Relaxed structures from a DFT study of La on Al's site in a stack of amorphous Al2O3 between TiN(001) electrodes

They can include metastable forms and reference structures, such as a clean host or a free molecule. Learned potentials proposed many of the starting structures, and made any amorphous part.

A periodic cell (Al68N65O102Ti65), relaxed in HSE06:
300
Lattice="10.79 0 0 0 10.79 0 0.0712 -0.8978 25.9764" pbc="T T T"
Ti 6.322 2.296 0.019
N 8.296 2.679 0.049
Ti 3.851 3.91 0.021
Ti 7.808 4.742 0.013
Ti 1.214 5.685 0.019
N 0.831 7.669 0.029
N 9.107 9.318 0.045
N 6.675 0.18 0.073
Ti 8.67 0.573 0.075
Ti 2.061 1.383 0.129
Ti 10.253 3.066 0.076
Ti 5.485 6.423 0.083
N 7.473 6.874 0.103
Ti 9.542 7.3 0.081
Ti 2.856 8.131 0.121
Ti 0.329 9.654 0.141
Ti 4.662 10.613 0.126
Ti 7.14 8.931 0.164
Ti 3.326 6.008 2.007
N 8.72 0.617 2.143
Ti 0.024 1.067 2.121
N 2.069 1.446 2.129
Ti 4.106 1.866 2.061
N 6.221 2.277 2.09
Ti 8.331 2.685 2.144
N 10.366 3.112 2.109
Ti 1.624 3.528 2.085
N 3.734 3.942 2.067
Ti 5.821 4.382 2.114
N 7.881 4.759 2.122
Ti 9.945 5.153 2.118
N 1.24 5.599 2.085
N 5.398 6.429 2.125
Ti 0.847 7.642 2.138
N 2.904 8.08 2.135
Ti 4.998 8.495 2.119
N 7.051 8.92 2.15
Ti 2.515 10.153 2.083
N 4.559 10.581 2.131
Ti 6.619 0.185 2.164
Ti 7.451 6.855 2.161
N 9.543 7.247 2.153
Ti 9.117 9.319 2.19
N 0.423 9.735 2.156
N 6.634 0.201 4.244
N 10.774 1.034 4.217
Ti 2.05 1.423 4.182
N 4.139 1.866 4.206
Ti 6.249 2.295 4.217
N 8.293 2.69 4.214
Ti 10.322 3.124 4.186
N 1.649 3.524 4.201
Ti 3.764 3.923 4.197
N 5.794 4.355 4.202
Ti 7.836 4.74 4.246
N 9.952 5.18 4.21
Ti 1.276 5.631 4.227
N 3.309 6.006 4.202
Ti 5.341 6.413 4.203
N 7.461 6.844 4.249
Ti 2.881 8.103 4.202
N 4.976 8.505 4.195
Ti 0.429 9.717 4.232
N 2.482 10.169 4.203
Ti 4.535 10.6 4.197
Ti 8.716 0.637 4.258
Ti 9.552 7.238 4.277
N 0.811 7.663 4.253
Ti 7.043 8.92 4.258
N 9.113 9.333 4.281
N 4.542 -0.207 6.293
Ti 6.626 0.15 6.321
N 8.703 0.621 6.334
Ti 10.784 1.04 6.315
N 2.058 1.445 6.285
Ti 4.107 1.915 6.326
N 6.204 2.278 6.279
Ti 8.28 2.69 6.319
N 10.364 3.121 6.333
Ti 1.67 3.522 6.307
N 3.709 3.939 6.255
Ti 5.731 4.365 6.281
N 7.866 4.778 6.306
Ti 9.993 5.214 6.309
N 1.225 5.602 6.314
N 5.361 6.423 6.291
N 2.876 8.078 6.322
Ti 4.96 8.48 6.3
N 7.031 8.911 6.322
Ti 9.101 9.314 6.348
N 0.396 9.753 6.318
Ti 2.469 10.189 6.331
Ti 3.271 5.947 6.378
Ti 7.471 6.894 6.369
N 9.545 7.252 6.353
Ti 0.801 7.675 6.374
Ti 4.43 -0.281 8.306
Ti 8.794 0.733 8.349
Ti 1.963 1.381 8.318
Ti 6.295 2.348 8.282
Ti 3.789 3.901 8.281
Ti 7.869 4.677 8.295
Ti 1.208 5.627 8.34
Ti 5.333 6.441 8.297
Ti 6.912 8.923 8.336
Ti 0.478 9.754 8.338
N 10.776 1.046 8.449
Ti 10.256 3.169 8.394
N 5.791 4.346 8.398
N 9.928 5.205 8.417
Ti 9.527 7.186 8.36
Ti 2.924 8.17 8.386
N 4.951 8.503 8.437
N 6.602 0.214 8.457
N 4.118 1.856 8.475
N 8.293 2.695 8.483
N 1.623 3.546 8.497
N 9.115 9.323 8.528
N 2.445 10.184 8.47
N 3.332 5.987 8.579
N 7.424 6.842 8.64
N 0.784 7.657 8.647
Al 6.576 0.214 10.34
Al 4.12 1.872 10.409
O 6.054 2.173 10.414
O 3.537 3.797 10.434
O 4.635 -0.069 10.463
O 8.555 0.381 10.467
O 2.164 1.576 10.484
Al 1.591 3.525 10.454
O 10.549 3.475 10.519
Al 3.511 5.695 10.486
Al 7.112 6.573 10.463
O 2.736 8.129 10.511
O 7.122 9.093 10.451
Al 9.105 9.359 10.473
O 7.781 4.843 10.576
O 5.325 6.33 10.612
O 0.281 9.686 10.564
O 1.585 5.569 10.717
Al 0.878 7.904 10.659
O 9.703 7.567 10.819
Al 1.191 0.263 11.27
Al 6.734 3.541 11.306
Al 3.728 9.366 11.307
Al 9.274 4.226 11.39
O 8.257 2.784 12.035
Al 8.818 0.972 12.101
O 6.724 0.181 12.156
O 10.649 1.083 12.163
O 7.269 7.139 12.189
O 2.471 10.252 12.248
O 4.392 1.933 12.263
O 1.633 3.391 12.296
O 3.511 5.966 12.314
O 5.012 8.566 12.306
Al 6.845 9.032 12.268
O 8.745 9.273 12.443
O 5.907 4.542 12.54
Al 1.755 5.843 12.515
Al 5.211 6.58 12.481
Al 9.133 7.38 12.608
O 1.001 7.53 12.589
O 9.527 5.5 12.67
Al 3.053 2.687 13.023
Al 5.572 0.965 13.187
Al 0.525 2.289 13.25
O 2.008 1.507 13.809
O 8.706 0.647 13.929
O 6.518 2.243 14.046
O 9.903 3.09 14.039
Al 5.616 3.744 14.044
O 1.162 5.128 13.968
Al 2.717 -0.179 14.124
O 4.558 -0.054 14.125
O 6.733 9.218 14.113
Al 10.295 4.85 14.169
Al 1.446 8.277 14.183
O 5.155 6.998 14.267
O 3.889 3.446 14.383
O 3.116 8.77 14.391
Al 4.929 8.867 14.367
Al 8.439 9.646 14.402
Al 8.311 2.254 14.485
O 9.314 8.004 14.477
O 0.94 9.938 14.684
O 6.201 4.778 15.348
O 9.377 5.555 15.496
O 0.974 7.216 15.502
Al 4.85 5.947 15.588
Al 2.741 3.747 15.761
O 3.158 5.466 15.841
O 1.095 3.235 15.933
O 2.746 0.491 16.009
Al 10.047 7.26 16.005
O 8.022 3.029 16.104
Al 7.885 4.865 16.157
O 8.127 10.152 16.232
Al 1.09 -0.127 16.263
O 5.12 9.068 16.418
O 5.857 1.089 16.665
Al 1.858 6.218 16.825
Al 6.453 10.167 16.822
O 10.471 0.861 16.892
Al 4.077 1.237 16.896
O 3.638 2.957 17.101
O 10.143 8.752 17.113
O 5.088 6.462 17.224
Al 0.325 2.531 17.302
Al 6.893 2.347 17.387
O 7.697 5.83 17.539
Al 9.333 -0.495 17.617
O 2.547 7.676 17.623
Al 4.276 7.994 17.59
O 0.207 6.528 17.675
O 1.413 9.998 17.89
O 1.895 4.843 18.11
Al 0.855 8.302 18.115
O 6.111 3.689 18.158
Al 6.176 5.467 18.235
O 10.097 3.668 18.282
O 3.946 0.534 18.484
O 8.034 1.552 18.547
O 1.579 2.083 18.497
O 6.864 10.012 18.533
Al 2.806 3.422 18.697
Al 2.208 0.457 18.776
Al 0.189 5.195 18.933
O 4.814 8.025 19.256
Al 8.95 2.826 19.359
O 9.497 10.046 19.415
O 5.485 5.445 19.849
Al 6.205 8.91 19.766
Al 6.998 0.519 19.931
O 0.519 8.23 19.867
O 5.834 1.799 19.971
O 9.669 6.102 19.968
O 3.787 3.256 20.149
Al 5.784 3.587 20.166
O 7.832 3.862 20.19
Al 9.48 7.954 20.241
O 7.601 8.001 20.257
O 2.541 0.289 20.401
Al 4.381 0.724 20.369
O 10.066 1.981 20.429
O 1.008 4.444 20.467
O 2.82 6.748 20.643
Al 4.569 6.767 20.563
O 5.63 -0.537 20.676
Al 9.708 0.269 20.892
Al 8.734 5.088 21.1
Al 1.731 8.071 21.165
O 8.01 0.276 21.424
Al 0.279 3.077 21.443
Al 1.849 5.517 21.62
O 5.415 7.521 21.893
O 5.613 3.646 21.99
O 9.26 8.085 22.012
O 0.176 0.059 22.053
Al 2.012 0.406 22.06
O 4.011 1.186 22.089
O 1.733 2.359 22.125
Al 3.813 3.082 22.108
O 9.839 4.147 22.108
O 7.541 5.857 22.104
Al 7.378 7.635 22.052
O 2.384 9.323 22.132
O 0.905 6.88 22.202
O 3.218 4.822 22.429
Al 6.643 4.615 23.099
Al 7.416 -0.202 23.187
Al 10.44 7.575 23.249
O 6.877 8.801 23.339
Al 5.094 8.14 23.644
Al 4.46 0.868 23.848
Al 10.706 0.129 23.915
O 1.985 0.348 23.906
O 6.245 0.94 23.854
O 3.571 2.688 23.926
O 1.003 4.375 23.908
Al 9.878 4.433 23.927
Al 3.698 5.591 23.948
O 3.326 7.369 23.865
Al 2.477 9.181 23.939
O 4.309 9.759 23.931
O 8.948 -0.224 24.008
O 10.677 2.005 24.011
Al 1.622 2.645 24.013
O 8.032 3.999 24.005
O 5.465 5.61 23.954
O 0.534 8.929 24.018
O 9.704 6.241 24.053
N 3.385 5.139 25.751
N 5.154 7.686 25.8
N 4.242 0.939 25.854
N 5.888 3.454 25.936
N 10.008 4.257 25.927
N 2.544 9.247 25.915
N 10.848 0.105 25.954
N 1.744 2.584 25.951
